Relaxed point defects in GeAl2Se4 (R-3m)

Each is one defect in a periodic cell, named by the atoms that it adds and removes. Nearby atoms may have rearranged, and its site needn't be the most stable one. Unless it was free, the lattice is the bulk crystal's, which may come from another functional.

One Se vacancy (Al14Ge7Se27, charge +2), relaxed in r2SCAN+rVV10:
48
Lattice="-9.6946 -3.3583 0 -7.7557 6.7166 0 -1.9389 -1.1194 -13.2359" pbc="T T T"
Ge -5.649 -1.184 -12.683
Ge -11.61 2.479 -12.688
Ge -9.851 5.527 -12.628
Se -15.504 0.012 -11.761
Se -7.67 -0.156 -11.676
Se -11.526 0.19 -11.716
Se -9.85 -3.335 -11.621
Se -13.683 3.309 -11.426
Se -3.858 0.121 -11.33
Se -9.583 3.34 -11.334
Al -15.513 0.034 -9.465
Al -7.709 -0.01 -9.358
Al -11.641 0.067 -9.396
Al -9.668 -3.324 -9.315
Al -13.561 3.378 -9.113
Al -3.943 0.053 -9.022
Al -9.692 3.297 -9.028
Se -9.712 -1.074 -8.354
Se -13.58 -0.993 -8.271
Se -15.559 2.214 -8.268
Se -7.661 2.201 -8.26
Se -5.88 -1.11 -8.109
Se -11.661 2.189 -8.126
Se -9.682 5.62 -8.042
Al -9.683 5.587 -5.353
Se -9.567 -3.308 -5.053
Se -11.636 0.019 -4.985
Se -7.761 -0.02 -5.034
Se -3.97 0.057 -5.027
Se -9.695 3.218 -5.047
Se -13.59 3.303 -4.979
Se -5.779 3.34 -5.008
Al -5.872 -1.183 -3.969
Al -9.708 -1.08 -3.956
Al -7.688 2.195 -3.978
Al -15.505 2.163 -3.906
Al -11.682 2.227 -3.895
Al -3.851 2.273 -3.911
Se -9.718 -1.246 -1.668
Se -5.69 -1.097 -1.685
Se -7.841 2.288 -1.69
Se -15.659 2.202 -1.599
Se -3.803 2.153 -1.605
Se -11.584 2.354 -1.583
Ge -7.743 -0.012 -0.512
Ge -11.592 0.132 -0.251
Ge -13.704 3.313 -0.253
Ge -5.722 3.266 -0.269

One Se vacancy (Al14Ge7Se27, charge -2), loosely relaxed in r2SCAN+rVV10:
48
Lattice="-9.6946 -3.3583 0 -7.7557 6.7166 0 -1.9389 -1.1194 -13.2359" pbc="T T T"
Ge -9.745 -1.176 -13.17
Ge -13.45 -1.133 -12.932
Ge -15.419 2.21 -12.868
Se -3.82 -0.005 -11.659
Se -11.616 0.1 -11.651
Se -9.757 3.04 -11.686
Se -9.751 -3.477 -11.636
Se -7.755 -0.098 -11.565
Se -13.423 3.248 -11.614
Se -15.529 -0.067 -11.519
Al -9.679 -3.277 -9.36
Al -11.645 0.059 -9.362
Al -3.916 0.102 -9.376
Al -13.61 3.451 -9.354
Al -9.687 3.459 -9.432
Al -7.815 0.103 -9.314
Al -15.515 0.076 -9.238
Se -5.845 -1.036 -8.282
Se -11.636 2.323 -8.332
Se -9.721 5.672 -8.337
Se -13.562 -1.056 -8.243
Se -9.742 -1.07 -8.247
Se -15.525 2.331 -8.234
Se -7.802 2.338 -8.247
Se -3.897 -0.049 -4.976
Se -9.639 3.267 -5.038
Se -7.759 -0.063 -4.897
Se -13.576 3.301 -4.87
Se -5.819 3.337 -4.931
Se -9.724 -3.371 -4.835
Se -11.612 0.042 -4.834
Al -5.813 -1.163 -3.852
Al -3.886 2.187 -3.909
Al -9.735 5.466 -3.85
Al -9.709 -1.118 -3.756
Al -15.546 2.192 -3.809
Al -7.731 2.18 -3.846
Al -11.559 2.305 -3.798
Se -5.921 -1.227 -1.556
Se -3.751 2.077 -1.638
Se -7.766 2.172 -1.561
Se -11.201 2.709 -1.555
Se -9.715 -1.286 -1.489
Se -15.419 2.108 -1.52
Ge -9.911 4.992 -1.475
Ge -3.869 -0.282 -0.265
Ge -5.773 3.082 -0.146
Ge -7.991 6.013 -0.14

One Se vacancy (Al14Ge7Se27, charge -1, atomic moments summing to 0.5 μB), loosely relaxed in r2SCAN+rVV10:
48
Lattice="-9.6946 -3.3583 0 -7.7557 6.7166 0 -1.9389 -1.1194 -13.2359" pbc="T T T"
Ge -9.802 -1.095 -13.173
Ge -9.868 5.061 -13.157
Ge -13.461 -1.03 -13.077
Ge -15.46 2.261 -13.033
Se -9.789 -3.415 -11.703
Se -7.685 -0.13 -11.665
Se -3.839 0.01 -11.716
Se -11.632 0.161 -11.674
Se -15.536 -0.034 -11.598
Se -9.721 3.113 -11.602
Se -13.452 3.256 -11.615
Al -9.684 -3.311 -9.405
Al -11.642 0.032 -9.386
Al -7.762 0.049 -9.386
Al -3.894 0.06 -9.401
Al -15.508 0.047 -9.309
Al -13.605 3.429 -9.341
Al -9.673 3.416 -9.337
Se -13.565 -1.091 -8.29
Se -9.707 -1.089 -8.325
Se -5.815 -1.053 -8.297
Se -15.543 2.293 -8.274
Se -11.651 2.278 -8.309
Se -7.751 2.262 -8.271
Se -9.706 5.667 -8.336
Se -9.662 3.253 -5.056
Se -7.756 -0.074 -4.867
Se -3.87 -0.069 -4.893
Se -13.59 3.303 -4.86
Se -5.801 3.313 -4.924
Se -9.727 -3.405 -4.807
Se -11.635 -0.008 -4.81
Al -7.75 2.187 -3.875
Al -5.807 -1.172 -3.82
Al -9.708 -1.148 -3.755
Al -15.537 2.171 -3.804
Al -3.901 2.171 -3.84
Al -11.582 2.269 -3.832
Al -9.723 5.417 -3.794
Se -3.806 2.089 -1.561
Se -7.892 2.348 -1.587
Se -11.327 2.666 -1.554
Se -9.738 -1.287 -1.477
Se -5.902 -1.127 -1.523
Se -15.417 2.153 -1.508
Ge -9.774 4.834 -1.379
Ge -3.779 -0.326 -0.105
Ge -5.792 3.167 -0.131

One Al vacancy (Al13Ge7Se28, charge -3), loosely relaxed in r2SCAN+rVV10:
48
Lattice="-9.6946 -3.3583 0 -7.7557 6.7166 0 -1.9389 -1.1194 -13.2359" pbc="T T T"
Ge -9.701 -1.111 -13.125
Se -9.716 -3.353 -11.585
Se -15.508 0.01 -11.635
Se -7.731 -0.001 -11.601
Se -3.885 0.026 -11.615
Se -11.629 0.056 -11.609
Se -13.574 3.368 -11.649
Se -9.682 3.373 -11.618
Al -15.48 0.012 -9.352
Al -13.541 3.375 -9.374
Al -9.652 -3.334 -9.311
Al -11.608 -0.008 -9.338
Al -7.752 0.029 -9.331
Al -3.845 0.004 -9.339
Al -9.67 3.383 -9.342
Se -13.558 -1.111 -8.277
Se -5.802 -1.116 -8.287
Se -15.466 2.241 -8.284
Se -11.619 2.251 -8.291
Se -7.726 2.264 -8.276
Se -9.672 5.608 -8.255
Se -9.677 -1.101 -8.244
Se -9.702 3.245 -4.954
Se -9.648 -3.347 -4.937
Se -11.67 -0.061 -4.872
Se -7.761 -0.031 -4.861
Se -3.956 0.028 -4.931
Se -13.526 3.332 -4.865
Se -5.854 3.393 -4.879
Al -9.701 -1.232 -3.924
Al -5.755 -1.091 -3.916
Al -3.957 2.142 -3.924
Al -11.538 2.206 -3.921
Al -7.849 2.244 -3.929
Al -15.573 2.307 -3.92
Se -9.689 -1.13 -1.583
Se -5.841 -1.13 -1.577
Se -15.532 2.214 -1.582
Se -11.656 2.235 -1.581
Se -7.765 2.206 -1.59
Se -3.881 2.244 -1.588
Se -9.712 5.599 -1.637
Ge -3.77 -0.07 -0.166
Ge -9.695 3.505 -0.174
Ge -7.881 6.661 -0.144
Ge -11.597 0.016 -0.009
Ge -5.832 3.318 -0.015
Ge -13.618 3.385 -0.002

One Al vacancy (Al13Ge7Se28, charge -2, atomic moments summing to 0.7 μB), loosely relaxed in r2SCAN+rVV10:
48
Lattice="-9.6946 -3.3583 0 -7.7557 6.7166 0 -1.9389 -1.1194 -13.2359" pbc="T T T"
Ge -13.536 -1.11 -13.215
Ge -7.761 2.204 -13.22
Ge -15.561 2.26 -13.22
Ge -9.694 -1.116 -13.135
Se -11.621 0.111 -11.658
Se -13.583 3.364 -11.672
Se -9.752 -3.373 -11.621
Se -15.504 0.01 -11.633
Se -7.69 -0.036 -11.635
Se -3.875 0.018 -11.627
Se -9.691 3.358 -11.64
Al -11.609 0.025 -9.367
Al -7.727 0.02 -9.35
Al -13.535 3.382 -9.382
Al -9.679 3.388 -9.353
Al -9.668 -3.346 -9.33
Al -15.479 0.014 -9.346
Al -3.841 0.001 -9.341
Se -13.54 -1.107 -8.304
Se -9.679 -1.094 -8.303
Se -5.796 -1.117 -8.289
Se -15.469 2.255 -8.306
Se -11.621 2.26 -8.295
Se -7.736 2.257 -8.305
Se -9.672 5.604 -8.262
Se -9.662 -3.359 -4.933
Se -3.933 0.009 -4.918
Se -9.708 3.263 -4.936
Se -11.667 -0.06 -4.837
Se -7.765 -0.025 -4.814
Se -13.534 3.331 -4.833
Se -5.855 3.383 -4.842
Al -9.705 -1.251 -3.913
Al -5.745 -1.087 -3.91
Al -3.951 2.124 -3.92
Al -11.537 2.215 -3.91
Al -15.586 2.307 -3.912
Al -7.865 2.256 -3.91
Se -9.679 -1.163 -1.557
Se -5.819 -1.117 -1.559
Se -15.543 2.227 -1.559
Se -11.645 2.242 -1.55
Se -3.881 2.226 -1.574
Se -9.698 5.591 -1.649
Se -7.803 2.236 -1.55
Ge -3.783 -0.057 -0.188
Ge -9.71 3.51 -0.196
Ge -7.876 6.661 -0.144

One Ge vacancy (Al14Ge6Se28, charge -2), relaxed in r2SCAN+rVV10:
48
Lattice="-9.6946 -3.3583 0 -7.7557 6.7166 0 -1.9389 -1.1194 -13.2359" pbc="T T T"
Ge -9.742 -1.231 -13.194
Ge -5.708 -1.097 -13.193
Ge -7.832 2.326 -13.194
Se -9.808 -3.435 -11.721
Se -3.715 -0.062 -11.741
Se -15.491 -0.006 -11.668
Se -11.616 0.043 -11.653
Se -13.581 3.369 -11.656
Se -9.695 3.56 -11.743
Se -7.744 0.011 -11.632
Al -9.661 -3.337 -9.455
Al -3.879 0.022 -9.469
Al -9.685 3.357 -9.472
Al -15.512 0.026 -9.391
Al -11.613 -0.009 -9.374
Al -7.738 0.008 -9.363
Al -13.539 3.374 -9.378
Se -9.688 5.61 -8.376
Se -13.582 -1.121 -8.342
Se -9.681 -1.135 -8.316
Se -5.784 -1.103 -8.32
Se -11.604 2.239 -8.329
Se -15.499 2.26 -8.335
Se -7.765 2.262 -8.335
Se -9.705 -3.373 -4.863
Se -11.626 -0.028 -4.906
Se -7.787 -0.003 -4.909
Se -3.888 -0.025 -4.906
Se -13.605 3.338 -4.917
Se -9.708 3.371 -4.927
Se -5.809 3.355 -4.899
Al -5.85 -1.137 -3.864
Al -11.65 2.227 -3.879
Al -7.778 2.246 -3.864
Al -9.706 -1.121 -3.766
Al -15.514 2.213 -3.773
Al -3.878 2.209 -3.849
Al -9.729 5.57 -3.783
Se -5.806 -1.129 -1.585
Se -11.643 2.23 -1.609
Se -7.77 2.197 -1.585
Se -3.896 2.247 -1.571
Se -9.693 -1.32 -1.496
Se -15.669 2.303 -1.501
Se -9.576 5.675 -1.517
Ge -13.674 3.338 -0.053
Ge -11.556 -0.085 -0.046
Ge -9.646 3.471 -0.041

One Ge vacancy (Al14Ge6Se28, charge -1, atomic moments summing to 0.7 μB), relaxed in r2SCAN+rVV10:
48
Lattice="-9.6946 -3.3583 0 -7.7557 6.7166 0 -1.9389 -1.1194 -13.2359" pbc="T T T"
Ge -9.741 -1.316 -13.222
Ge -7.814 2.317 -13.215
Ge -5.706 -1.063 -13.14
Se -9.867 -3.488 -11.75
Se -9.695 3.599 -11.78
Se -3.719 -0.053 -11.719
Se -15.487 -0.003 -11.675
Se -7.764 0.001 -11.683
Se -11.565 0.066 -11.749
Se -13.619 3.37 -11.677
Al -9.664 -3.341 -9.465
Al -9.68 3.369 -9.489
Al -15.504 0.032 -9.393
Al -11.612 0 -9.442
Al -7.732 0.009 -9.399
Al -3.875 0.026 -9.442
Al -13.535 3.379 -9.39
Se -13.555 -1.099 -8.363
Se -9.688 -1.122 -8.376
Se -11.596 2.235 -8.379
Se -7.763 2.256 -8.368
Se -9.677 5.604 -8.376
Se -5.796 -1.101 -8.334
Se -15.498 2.27 -8.35
Se -9.711 -3.367 -4.864
Se -11.626 -0.019 -4.872
Se -7.793 0.002 -4.862
Se -3.891 -0.034 -4.89
Se -13.594 3.338 -4.905
Se -5.834 3.335 -4.877
Se -9.701 3.359 -4.863
Al -5.855 -1.142 -3.851
Al -9.71 -1.132 -3.751
Al -15.514 2.21 -3.798
Al -11.658 2.228 -3.84
Al -7.777 2.236 -3.798
Al -3.885 2.205 -3.846
Al -9.725 5.578 -3.775
Se -5.769 -1.132 -1.564
Se -11.623 2.237 -1.557
Se -3.9 2.241 -1.565
Se -9.693 -1.36 -1.46
Se -7.823 2.172 -1.491
Se -15.669 2.291 -1.522
Se -9.52 5.726 -1.49
Ge -13.681 3.302 -0.101
Ge -11.573 -0.079 -0.024
Ge -9.647 3.554 -0.017

One interstitial Se atom (Al14Ge7Se29, charge -2), loosely relaxed in r2SCAN+rVV10:
50
Lattice="-9.6946 -3.3583 0 -7.7557 6.7166 0 -1.9389 -1.1194 -13.2359" pbc="T T T"
Ge -11.672 2.295 -12.963
Ge -5.749 -1.142 -12.934
Ge -9.75 5.54 -12.943
Se -11.648 -0.147 -11.866
Se -9.59 -3.31 -11.802
Se -7.871 0.06 -11.795
Se -15.493 0 -11.647
Se -9.722 3.377 -11.474
Se -3.888 -0.041 -11.422
Se -13.562 3.394 -11.447
Al -11.726 -0.476 -9.574
Al -9.253 -3.328 -9.508
Al -8.058 0.277 -9.493
Al -15.499 -0.044 -9.331
Al -13.284 3.385 -9.051
Al -9.886 3.529 -9.063
Al -3.982 -0.312 -9.028
Se -11.543 1.633 -8.628
Se -9.699 -1.191 -8.471
Se -6.336 -0.891 -8.478
Se -9.21 5.832 -8.517
Se -13.651 -1.308 -8.309
Se -15.3 2.185 -8.28
Se -7.842 2.374 -8.298
Se -11.651 4.423 -7.584
Se -11.743 0.01 -4.967
Se -7.846 0.032 -4.95
Se -9.787 -3.36 -4.933
Se -3.936 0.05 -4.914
Se -13.666 3.347 -4.91
Se -9.771 3.386 -4.861
Se -5.913 3.406 -4.922
Al -9.802 -1.105 -3.931
Al -5.898 -1.107 -3.926
Al -11.72 2.215 -3.872
Al -7.834 2.254 -3.865
Al -3.993 2.278 -3.87
Al -15.61 2.277 -3.838
Al -9.785 5.632 -3.785
Se -9.767 -1.228 -1.656
Se -5.711 -1.164 -1.654
Se -11.587 2.129 -1.588
Se -4.012 2.175 -1.59
Se -15.538 2.315 -1.553
Se -7.815 2.299 -1.588
Se -9.705 5.58 -1.503
Ge -7.757 -0.03 -0.28
Ge -11.67 -0.091 -0.12
Ge -13.543 3.352 -0.069
Ge -5.835 3.389 -0.02

One interstitial Al atom (Al15Ge7Se28, charge +3), relaxed in r2SCAN+rVV10:
50
Lattice="-9.6946 -3.3583 0 -7.7557 6.7166 0 -1.9389 -1.1194 -13.2359" pbc="T T T"
Ge -13.555 -1.055 -13.021
Ge -15.482 2.196 -13.015
Ge -11.684 2.254 -13.01
Al -9.695 5.607 -11.822
Se -7.751 0.012 -11.741
Se -15.499 -0.045 -11.584
Se -11.578 0.052 -11.596
Se -13.628 3.408 -11.591
Se -9.652 -3.292 -11.366
Se -3.941 0.019 -11.374
Se -9.655 3.308 -11.374
Al -7.742 0.044 -9.387
Al -15.478 0.033 -9.251
Al -11.639 0.063 -9.259
Al -13.567 3.383 -9.257
Al -9.672 -3.305 -9.036
Al -3.898 0.043 -9.044
Al -9.683 3.36 -9.046
Se -5.895 -1.104 -8.226
Se -13.551 -1.042 -8.171
Se -9.672 -0.999 -8.232
Se -15.467 2.243 -8.175
Se -7.695 2.215 -8.222
Se -11.677 2.262 -8.168
Se -9.697 5.619 -8.087
Se -9.695 -3.385 -5.104
Se -7.713 -0.024 -4.972
Se -3.92 -0.004 -4.973
Se -5.843 3.283 -4.972
Se -11.685 0.023 -4.92
Se -9.714 3.245 -4.922
Se -13.504 3.343 -4.924
Al -9.703 -1.15 -4.118
Al -15.514 2.207 -4.123
Al -9.7 5.555 -4.13
Al -5.82 -1.146 -3.887
Al -7.754 2.176 -3.884
Al -3.91 2.208 -3.902
Al -11.647 2.202 -3.771
Se -9.739 -1.116 -1.781
Se -15.485 2.253 -1.782
Se -9.705 5.544 -1.79
Se -5.756 -1.162 -1.555
Se -3.9 2.297 -1.57
Se -7.826 2.177 -1.549
Se -11.644 2.234 -1.424
Ge -9.701 -3.369 -1.038
Ge -7.706 -0.016 -0.106
Ge -3.906 0.055 -0.123
Ge -5.847 3.301 -0.13

One interstitial Ge atom (Al14Ge8Se28, charge +4), loosely relaxed in r2SCAN+rVV10:
50
Lattice="-9.6946 -3.3583 0 -7.7557 6.7166 0 -1.9389 -1.1194 -13.2359" pbc="T T T"
Ge -13.553 -1.009 -13.018
Ge -15.476 2.202 -13.016
Ge -11.708 2.243 -13.012
Ge -9.695 5.61 -11.982
Se -7.745 -0.011 -11.716
Se -15.511 -0.054 -11.584
Se -11.549 0.068 -11.592
Se -13.64 3.411 -11.576
Se -9.691 -3.289 -11.365
Se -3.919 0.006 -11.386
Se -9.659 3.348 -11.363
Al -7.744 0.044 -9.356
Al -11.641 0.071 -9.253
Al -15.482 0.037 -9.244
Al -13.57 3.387 -9.239
Al -9.689 -3.306 -9.002
Al -3.886 0.045 -9.019
Al -9.691 3.385 -9.001
Se -5.884 -1.095 -8.219
Se -13.554 -1.038 -8.175
Se -9.678 -0.998 -8.221
Se -15.477 2.247 -8.174
Se -7.703 2.224 -8.221
Se -11.678 2.265 -8.159
Se -9.702 5.633 -8.057
Se -9.683 -3.391 -5.085
Se -7.712 -0.029 -4.979
Se -3.909 -0.005 -4.965
Se -5.828 3.276 -4.965
Se -11.681 0.014 -4.918
Se -9.712 3.239 -4.919
Se -13.504 3.332 -4.919
Al -9.696 -1.148 -4.13
Al -15.503 2.193 -4.12
Al -9.695 5.547 -4.14
Al -5.816 -1.149 -3.905
Al -7.746 2.169 -3.896
Al -3.903 2.203 -3.888
Al -11.642 2.194 -3.782
Se -9.748 -1.109 -1.768
Se -15.472 2.235 -1.754
Se -9.712 5.537 -1.779
Se -5.755 -1.17 -1.567
Se -7.843 2.179 -1.557
Se -3.886 2.298 -1.549
Se -11.656 2.251 -1.423
Ge -9.699 -3.376 -1.167
Ge -7.696 -0.005 -0.167
Ge -3.928 0.046 -0.109
Ge -5.838 3.253 -0.105

One interstitial Ge atom (Al14Ge8Se28, charge +2), loosely relaxed in r2SCAN+rVV10:
50
Lattice="-9.6946 -3.3583 0 -7.7557 6.7166 0 -1.9389 -1.1194 -13.2359" pbc="T T T"
Ge -9.707 -1.109 -12.855
Se -15.507 0.032 -11.658
Se -9.732 -3.38 -11.592
Se -7.702 0.011 -11.591
Se -11.648 0.083 -11.593
Se -3.898 0.065 -11.504
Se -13.619 3.329 -11.507
Se -9.631 3.38 -11.527
Ge -11.626 4.488 -10.738
Al -9.641 -3.338 -9.269
Al -15.485 0.021 -9.336
Al -11.623 0.001 -9.267
Al -7.739 0.033 -9.262
Al -3.865 -0.019 -9.115
Al -13.51 3.396 -9.118
Al -9.698 3.389 -9.132
Se -9.68 -1.1 -8.264
Se -7.709 2.265 -8.251
Se -13.576 -1.087 -8.241
Se -15.492 2.229 -8.24
Se -5.88 -1.065 -8.106
Se -11.6 2.163 -8.119
Se -9.601 5.654 -8.131
Se -9.674 -3.37 -4.955
Se -3.913 0 -4.955
Se -9.713 3.307 -4.958
Se -11.651 -0.049 -4.899
Se -7.774 -0.021 -4.92
Se -13.564 3.331 -4.892
Se -5.833 3.343 -4.912
Al -9.709 5.574 -4.026
Al -9.705 -1.163 -3.889
Al -5.826 -1.134 -3.893
Al -15.523 2.222 -3.91
Al -11.63 2.185 -3.901
Al -7.784 2.218 -3.898
Al -3.916 2.209 -3.894
Se -9.736 5.591 -1.706
Se -9.653 -1.1 -1.572
Se -5.893 -1.088 -1.574
Se -15.527 2.215 -1.572
Se -11.663 2.223 -1.562
Se -7.76 2.177 -1.578
Se -3.883 2.248 -1.554
Ge -9.706 -3.302 -0.285
Ge -9.642 3.321 -0.271
Ge -3.97 -0.019 -0.22
Ge -11.588 0.06 -0.002
Ge -5.797 3.305 -0.024
Ge -13.652 3.396 -0.03

One interstitial Ge atom (Al14Ge8Se28, charge +3, atomic moments summing to 0.6 μB), relaxed in r2SCAN+rVV10:
50
Lattice="-9.6946 -3.3583 0 -7.7557 6.7166 0 -1.9389 -1.1194 -13.2359" pbc="T T T"
Ge -13.573 -1.028 -13.012
Ge -15.467 2.215 -13.016
Ge -11.676 2.249 -13.006
Ge -9.699 5.625 -11.953
Se -7.764 -0.006 -11.723
Se -15.514 -0.021 -11.577
Se -11.577 0.048 -11.588
Se -13.604 3.403 -11.572
Se -4.008 0.037 -11.367
Se -9.625 3.278 -11.362
Se -9.606 -3.259 -11.344
Al -7.747 0.038 -9.368
Al -11.64 0.069 -9.253
Al -15.483 0.037 -9.24
Al -13.573 3.383 -9.237
Al -9.67 -3.3 -9.011
Al -3.911 0.049 -9.03
Al -9.682 3.367 -9.029
Se -5.898 -1.106 -8.209
Se -13.555 -1.036 -8.168
Se -9.681 -0.994 -8.21
Se -15.471 2.242 -8.154
Se -7.695 2.215 -8.213
Se -11.677 2.264 -8.161
Se -9.704 5.628 -8.09
Se -9.684 -3.389 -5.051
Se -7.713 -0.025 -4.979
Se -3.917 0 -4.986
Se -5.832 3.277 -4.973
Se -11.692 0.025 -4.923
Se -9.708 3.235 -4.932
Se -13.49 3.346 -4.931
Al -9.706 -1.129 -4.111
Al -15.478 2.192 -4.111
Al -9.718 5.541 -4.13
Al -5.815 -1.142 -3.905
Al -7.748 2.172 -3.894
Al -3.906 2.203 -3.897
Al -11.64 2.204 -3.771
Se -9.773 -1.047 -1.776
Se -15.39 2.205 -1.774
Se -9.79 5.506 -1.797
Se -5.789 -1.162 -1.57
Se -7.816 2.195 -1.557
Se -3.88 2.264 -1.56
Se -11.633 2.246 -1.417
Ge -9.697 -3.393 -1.178
Ge -7.722 -0.01 -0.156
Ge -3.933 0.032 -0.114
Ge -5.819 3.268 -0.116

Se in place of one Al atom (Al13Ge7Se29, charge +1), relaxed in r2SCAN+rVV10:
49
Lattice="-9.6946 -3.3583 0 -7.7557 6.7166 0 -1.9389 -1.1194 -13.2359" pbc="T T T"
Ge -11.581 2.005 -13.029
Ge -5.978 -1.029 -12.945
Ge -9.82 5.417 -12.819
Se -15.472 -0.059 -11.772
Se -9.789 -3.415 -11.723
Se -11.609 -0.106 -11.68
Se -7.934 -0.049 -11.675
Se -13.522 3.35 -11.695
Se -3.909 0.058 -11.596
Se -9.65 3.231 -11.544
Al -15.503 0.023 -9.457
Al -9.702 -3.331 -9.378
Al -7.74 0.041 -9.363
Al -11.635 0.066 -9.36
Al -13.563 3.383 -9.355
Al -3.88 0.043 -9.254
Al -9.691 3.389 -9.217
Se -9.701 -1.082 -8.363
Se -15.514 2.239 -8.394
Se -5.841 -1.113 -8.311
Se -13.585 -1.046 -8.33
Se -11.662 2.265 -8.272
Se -7.708 2.265 -8.313
Se -9.682 5.646 -8.274
Se -9.362 -3.174 -5.294
Se -3.967 0.12 -5.053
Se -9.699 3.342 -5.016
Se -11.668 0.015 -4.88
Se -7.749 0.093 -4.915
Se -5.845 3.487 -4.856
Se -13.461 3.395 -4.832
Al -9.666 -1.164 -4.093
Al -5.746 -0.993 -4.016
Al -3.957 2.197 -3.989
Al -7.84 2.334 -3.987
Al -15.52 2.393 -3.956
Al -11.505 2.268 -3.934
Se -9.045 5.79 -3.066
Se -9.796 -1.438 -1.721
Se -5.788 -1.115 -1.624
Se -15.654 2.244 -1.553
Se -7.82 2.195 -1.603
Se -3.876 2.157 -1.587
Se -11.586 2.254 -1.537
Se -9.929 5.404 -1.059
Ge -7.873 -0.187 -0.483
Ge -11.629 -0.018 -0.251
Ge -5.76 3.299 -0.161
Ge -13.679 3.29 -0.12

Se in place of one Ge atom (Al14Ge6Se29, charge +1, atomic moments summing to 0.7 μB), loosely relaxed in r2SCAN+rVV10:
49
Lattice="-9.6946 -3.3583 0 -7.7557 6.7166 0 -1.9389 -1.1194 -13.2359" pbc="T T T"
Ge -13.543 -1.158 -13.203
Ge -9.625 -1.086 -13.025
Ge -15.459 2.25 -12.967
Se -3.816 -0.085 -11.72
Se -11.611 0.056 -11.663
Se -7.677 0.093 -11.66
Se -13.526 3.421 -11.691
Se -9.732 3.416 -11.747
Se -15.493 -0.02 -11.603
Se -9.546 -3.266 -11.476
Al -3.712 0.038 -9.384
Al -11.513 0.056 -9.355
Al -7.652 0.067 -9.351
Al -13.47 3.406 -9.386
Al -9.552 3.443 -9.406
Al -15.394 0.05 -9.302
Al -9.524 -3.282 -9.184
Se -5.697 -1.059 -8.365
Se -11.508 2.313 -8.373
Se -13.442 -1.1 -8.326
Se -7.668 2.304 -8.311
Se -9.579 5.629 -8.289
Se -9.58 -1.014 -8.248
Se -15.34 2.27 -8.232
Se -9.809 -3.392 -4.958
Se -4.047 -0.032 -5.016
Se -9.807 3.252 -4.999
Se -11.719 -0.063 -4.937
Se -7.88 -0.074 -4.873
Se -13.691 3.297 -4.884
Se -5.946 3.339 -4.921
Al -9.865 5.52 -4.064
Al -5.917 -1.169 -3.861
Al -15.676 2.2 -3.864
Al -11.736 2.172 -3.895
Al -7.874 2.183 -3.892
Al -3.993 2.188 -3.948
Al -9.835 -1.206 -3.843
Se -9.843 5.505 -1.771
Se -5.862 -1.179 -1.556
Se -11.71 2.147 -1.586
Se -7.778 2.183 -1.583
Se -3.896 2.261 -1.646
Se -9.656 -1.174 -1.501
Se -15.572 2.325 -1.527
Ge -3.928 -0.007 -0.282
Ge -9.763 3.327 -0.218
Se -9.693 -3.356 -0.01
Ge -5.847 3.398 -0.042

Al in place of one Se atom (Al15Ge7Se27, charge +1), loosely relaxed in r2SCAN+rVV10:
49
Lattice="-9.6946 -3.3583 0 -7.7557 6.7166 0 -1.9389 -1.1194 -13.2359" pbc="T T T"
Ge -9.675 -1.155 -13.233
Ge -10.002 5.437 -13.162
Ge -5.746 -1.155 -12.389
Se -11.578 0.017 -11.797
Se -9.743 -3.381 -11.704
Se -15.46 0.03 -11.717
Se -9.597 3.283 -11.724
Se -3.817 0.049 -11.471
Se -7.849 0.058 -11.511
Se -13.541 3.288 -11.491
Al -11.573 -0.036 -9.472
Al -9.614 -3.345 -9.406
Al -15.477 0.02 -9.412
Al -9.644 3.355 -9.38
Al -7.758 0.02 -9.212
Al -13.519 3.348 -9.168
Al -3.827 -0.008 -9.138
Se -9.709 -1.15 -8.295
Se -13.527 -1.052 -8.33
Se -15.5 2.224 -8.28
Se -11.539 2.183 -8.332
Se -7.708 2.284 -8.29
Se -9.602 5.56 -8.302
Se -5.809 -1.123 -8.202
Se -3.92 0.008 -5.246
Se -11.587 -0.009 -5.011
Se -13.582 3.306 -4.975
Se -9.7 -3.381 -4.898
Se -7.768 0.016 -4.922
Se -9.702 3.372 -4.921
Se -5.833 3.366 -4.929
Al -5.763 -1.118 -4.056
Al -3.859 2.17 -4.101
Al -9.694 -1.137 -3.903
Al -15.517 2.226 -3.882
Al -11.631 2.202 -3.945
Al -7.777 2.256 -3.878
Al -9.822 5.656 -3.869
Se -5.461 -1.12 -1.75
Se -3.676 1.93 -1.792
Se -9.626 -1.201 -1.588
Se -15.575 2.216 -1.554
Se -11.625 2.229 -1.621
Se -7.817 2.313 -1.563
Al -2.95 -0.541 -1.517
Ge -11.575 0.032 -0.22
Ge -5.711 3.279 -0.153
Ge -13.634 3.357 -0.098
Ge -9.695 3.666 -0.036

Al in place of one Se atom (Al15Ge7Se27, charge +3), loosely relaxed in r2SCAN+rVV10:
49
Lattice="-9.6946 -3.3583 0 -7.7557 6.7166 0 -1.9389 -1.1194 -13.2359" pbc="T T T"
Ge -11.545 2.326 -13.193
Ge -9.742 5.374 -13.002
Ge -5.545 -1.3 -12.341
Se -11.476 0.121 -11.871
Se -9.855 -3.386 -11.773
Se -7.582 -0.221 -11.663
Se -15.397 0.019 -11.728
Se -9.506 3.214 -11.601
Se -3.77 0.011 -11.42
Se -13.536 3.23 -11.415
Al -11.604 0.071 -9.502
Al -9.723 -3.392 -9.428
Al -15.501 0.028 -9.404
Al -7.698 -0.029 -9.31
Al -9.655 3.353 -9.27
Al -3.846 -0.006 -9.075
Al -13.55 3.35 -9.074
Se -9.721 -1.127 -8.46
Se -13.517 -1.02 -8.366
Se -15.582 2.23 -8.298
Se -11.565 2.19 -8.25
Se -7.694 2.209 -8.329
Se -5.826 -1.114 -8.155
Se -9.624 5.567 -8.224
Se -3.886 0.044 -5.163
Se -11.61 0.045 -5.011
Se -7.824 0.069 -5.011
Se -13.619 3.309 -4.972
Se -5.871 3.419 -4.953
Se -9.747 3.457 -4.852
Se -9.752 -3.383 -4.832
Al -5.832 -1.08 -4.177
Al -3.9 2.257 -4.131
Al -9.714 -1.096 -3.956
Al -11.659 2.239 -3.918
Al -7.805 2.28 -3.935
Al -15.54 2.254 -3.842
Al -9.821 5.68 -3.742
Se -5.649 -1.15 -1.846
Se -3.745 2.108 -1.789
Se -9.611 -1.239 -1.633
Al -3.373 -0.306 -1.615
Se -11.593 2.229 -1.574
Se -7.767 2.307 -1.595
Se -15.5 2.158 -1.49
Ge -7.692 -0.02 -0.353
Ge -11.493 0.017 -0.248
Ge -5.636 3.244 -0.033
Ge -13.615 3.308 -0.025
